Relaxed structures from a DFT study of interstitial F next to interstitial H in SiO2 (P3221)

They can include metastable forms, forms that only their symmetry keeps from distorting, and reference structures, such as a clean host or a free molecule. Many lattices were held, and may come from another functional. Learned potentials proposed many of the starting structures, and made any amorphous part.

A supercell with the defect (1 F, 1 H, 96 O and 48 Si atoms, charge -1, net moment 1 μB), relaxed in HSE06:
146
Lattice="-12.2981 4.2602 0 -2.4596 -12.7805 0 7.3788 4.2602 10.8321" pbc="T T T"
Si -8.518 -6.287 0.004
Si -10.988 -2.005 0.028
Si -6.03 -2.029 0.019
Si -8.501 2.235 0.012
Si -1.262 -2.047 0.119
O -4.623 -10.312 0.624
O -2.139 -6.016 0.618
O -12.046 2.529 0.622
O -12.006 -5.967 0.661
O -7.075 -6.024 0.666
O -4.594 -1.864 0.713
O -9.531 -1.759 0.662
O -7.07 2.47 0.699
O -9.57 1.744 1.116
O -4.597 1.691 1.123
O -2.148 -11.03 1.155
O -9.55 -6.747 1.155
O -4.598 -6.702 1.169
O -11.992 -2.48 1.2
O -7.073 -2.518 1.154
O -2.121 -2.617 1.381
Si -3.619 -10.789 1.779
Si -10.997 -6.487 1.809
Si -6.058 -6.512 1.817
Si -1.166 -6.497 1.807
Si -8.516 -2.26 1.811
Si -11.023 2.018 1.754
Si -6.016 1.966 1.81
Si -3.604 -2.291 1.912
O -11.519 -7.87 2.446
O -6.534 -7.916 2.439
O 0.735 -3.616 2.397
O -1.681 -7.877 2.454
O -9.033 -3.637 2.461
O -6.548 0.604 2.487
O -1.66 0.632 2.479
O -4.155 -3.635 2.605
O -3.551 -9.647 2.92
O -1.149 -5.36 2.949
O 1.383 -1.138 2.926
O -10.921 -5.37 2.968
O -6.031 -5.409 2.991
O -8.44 -1.132 2.96
O -3.563 -1.108 3.016
O -5.926 3.096 2.96
Si -7.487 -8.514 3.597
Si -2.628 -8.518 3.591
Si -9.976 -4.242 3.625
Si -0.207 -4.208 3.561
Si -7.509 -0.002 3.628
Si -2.608 0.031 3.63
Si -9.996 4.263 3.589
Si -5.128 -4.284 3.704
O -8.431 -7.358 4.192
O -3.577 -7.39 4.235
O -10.896 -3.079 4.247
O -1.115 -3.062 4.232
O 1.342 1.124 4.229
O -6.091 -3.163 4.337
O -8.446 1.147 4.256
O -3.534 1.177 4.282
O 0.731 -4.828 4.704
O -9.064 3.635 4.745
O -1.708 -9.155 4.752
O -9.056 -4.886 4.776
O -6.594 -0.629 4.795
O -1.664 -0.569 4.795
O -4.117 3.676 4.793
O -4.234 -4.935 4.877
Si -8.551 -6.284 5.402
Si 1.298 -6.177 5.365
Si -1.154 -1.964 5.411
Si 1.283 2.245 5.391
Si -8.54 2.268 5.413
Si -3.613 2.295 5.442
Si -3.687 -6.336 5.454
Si -6.141 -2.017 5.474
O -9.542 -1.528 5.931
O 2.734 2.484 6.018
O -7.098 -6.051 6.056
O -2.235 -6.087 6.095
O -4.674 -1.804 6.105
O 0.3 -1.758 6.065
O -7.091 2.515 6.07
O -2.168 2.536 6.106
O 0.279 -6.677 6.507
O 0.281 1.738 6.55
O -7.153 5.909 6.456
O -4.697 -6.913 6.568
O -7.179 -2.455 6.62
O -2.165 -2.457 6.563
O 2.75 -2.487 6.572
O -4.63 1.801 6.593
Si -6.121 -6.534 7.244
Si -1.154 -6.527 7.209
Si 1.297 -2.268 7.23
Si -3.611 -2.247 7.229
Si -8.677 -2.139 7.161
Si -6.09 2.023 7.236
Si -1.145 2.012 7.238
Si 3.741 1.971 7.182
O 2.826 -7.654 7.667
O 3.19 0.571 7.789
O -1.6 -7.923 7.879
O 0.781 -3.654 7.86
O -4.029 -3.638 7.904
O -6.586 0.63 7.867
O -1.68 0.64 7.885
O -4.249 4.933 7.954
O 3.756 -5.297 8.336
O -5.853 -5.41 8.355
O -1.114 -5.393 8.355
F -8.47 -5.319 8.395
O 1.358 -1.168 8.409
O -3.553 -1.113 8.374
O -6.044 3.113 8.418
O -1.016 3.112 8.407
O 3.796 3.052 8.35
Si 2.485 -8.693 8.941
Si -4.975 -4.273 9.04
Si -0.128 -4.312 9.026
Si -7.548 0.017 9.01
Si -2.601 -0.003 9.04
Si 2.308 -0.005 9.003
Si -0.067 4.246 9.047
Si -5.142 4.258 9.109
O 1.44 -7.525 9.643
H 4.08 -7.429 9.735
O -1.041 -3.172 9.711
O -5.906 -3.131 9.687
O 3.839 -3.097 9.677
O -3.536 1.109 9.727
O 1.385 1.135 9.667
O -1.013 5.385 9.681
O -6.119 5.264 9.877
O 0.802 -4.998 10.136
O -4.057 -4.886 10.212
O -6.623 -0.653 10.152
O -1.646 -0.657 10.161
O 3.261 -0.599 10.164
O -4.124 3.614 10.186
O 0.849 3.628 10.221
O 5.359 3.54 10.492
Si 1.336 -6.406 10.752
Si -6.065 -2.002 10.827
Si 3.776 -1.97 10.822
